Relaxed surfaces of Zr3Bi (Cmcm)

Miller indices refer to the conventional cell with roughly a = 4.3 Å, b = 20.2 Å, c = 4.3 Å. A slab's termination, or an adsorbate's site, needn't be the most stable one. Unless it was free, the lattice is the bulk crystal's, which may come from another functional.

A (010) slab (4 Bi and 12 Zr atoms), relaxed in r2SCAN:
16
Lattice="4.2385 0 0 0 4.2483 0 0 0 33.9472" pbc="T T F"
Bi 2.119 3.186 7.898
Zr 0 1.062 8.124
Zr 2.119 1.062 10.431
Zr 0 3.186 10.494
Zr 0 1.062 12.881
Zr 2.119 3.186 12.856
Bi 2.119 1.062 15.167
Zr 0 3.186 15.81
Zr 2.119 1.062 18.138
Bi 0 3.186 18.78
Zr 0 1.062 21.091
Zr 2.119 3.186 21.067
Zr 2.119 1.062 23.454
Zr 0 3.186 23.517
Zr 2.119 3.186 25.824
Bi 0 1.062 26.049
